Relaxed point defects in MgZr2N3 (Pnma)

Each is one defect in a periodic cell, named by the atoms that it adds and removes. Nearby atoms may have rearranged, and its site needn't be the most stable one. Unless it was free, the lattice is the bulk crystal's, which may come from another functional.

One interstitial Ne atom (Mg16N48NeZr32), relaxed in r2SCAN with the lattice free:
97
Lattice="6.4071 9.0999 0.0198 -6.4333 9.1184 -0.0466 -6.3704 -0.0049 9.5736" pbc="T T T"
Ne -0.072 4.552 0.055
N -2.354 3.427 0.74
Zr -2.415 5.745 0.747
N -5.597 7.974 0.798
N -2.419 7.987 0.783
N 4.014 7.957 0.809
Mg -5.638 10.172 0.766
Zr -2.39 10.235 0.799
Mg 0.768 10.248 0.78
Zr 4.009 10.222 0.819
N -2.397 12.527 0.779
N 0.823 12.52 0.821
Zr -2.385 14.807 0.782
Mg 0.76 14.805 0.767
N 0.842 8.025 0.854
N 1.05 3.072 1.042
Mg 0.978 5.958 0.979
N -0.736 5.687 2.333
Zr -0.8 17.078 2.344
Zr -3.976 3.422 2.408
Zr -0.754 3.355 2.381
N -3.97 5.693 2.366
Zr -3.993 7.976 2.425
Zr -0.795 7.989 2.37
N -7.215 10.235 2.37
N -3.932 10.19 2.444
N -0.773 10.246 2.389
N 2.435 10.254 2.418
Zr -3.978 12.492 2.449
Zr -0.777 12.517 2.35
N -3.977 14.819 2.403
N -0.788 14.796 2.375
Zr 2.456 8.018 2.488
N -2.348 3.417 3.95
N -2.392 17.091 3.946
Mg -2.414 1.157 4.021
Zr -5.591 5.696 3.964
Mg -2.416 5.681 3.998
Zr 0.827 5.688 4.024
N -2.366 7.941 3.961
N -5.604 7.963 3.975
N 0.812 7.968 4.01
Zr -5.587 10.227 3.983
Mg -2.417 10.23 4.009
Zr 0.827 10.256 3.998
N -5.61 12.522 3.988
N -2.341 12.512 3.981
N 0.819 12.527 4.01
Mg -2.438 14.803 3.988
N -7.223 5.7 5.539
Zr -7.244 7.996 5.546
Mg -4.008 17.092 5.539
N -4.034 1.165 5.616
Mg -3.98 3.425 5.578
N -4.048 5.686 5.624
N -0.811 5.678 5.588
Mg -3.986 7.945 5.556
Zr -0.82 7.948 5.597
N -4.033 10.233 5.602
N -0.803 10.237 5.585
N -7.228 10.259 5.555
Zr -7.238 12.527 5.567
Mg -3.987 12.52 5.561
Zr -0.82 12.516 5.569
N -4.084 14.81 5.567
N -8.899 8.033 7.084
Zr -2.448 10.186 7.107
Zr -8.84 10.25 7.104
N -2.448 12.504 7.144
Zr -2.446 14.831 7.099
N -2.429 3.412 7.208
Zr -5.655 5.746 7.207
Zr -2.426 5.679 7.164
N -2.427 7.949 7.177
N -5.614 7.99 7.157
N 0.781 7.959 7.206
Zr -5.624 10.244 7.204
Zr 0.803 10.211 7.225
N -5.638 12.527 7.173
Zr -5.647 14.806 7.197
N -5.668 3.422 7.255
N -7.427 6.033 8.514
Mg -7.372 3.144 8.587
Zr -10.441 7.987 8.73
N -10.412 10.234 8.743
N -7.236 10.249 8.73
N -0.833 10.179 8.741
N -7.249 14.802 8.728
Zr -3.999 3.362 8.838
N -4.055 5.672 8.839
Zr -4.001 7.983 8.776
Mg -0.761 7.955 8.815
Mg -7.193 8.051 8.76
N -4.006 10.247 8.786
Mg -7.187 12.518 8.781
Zr -4.038 12.516 8.768
N -4.026 14.795 8.771
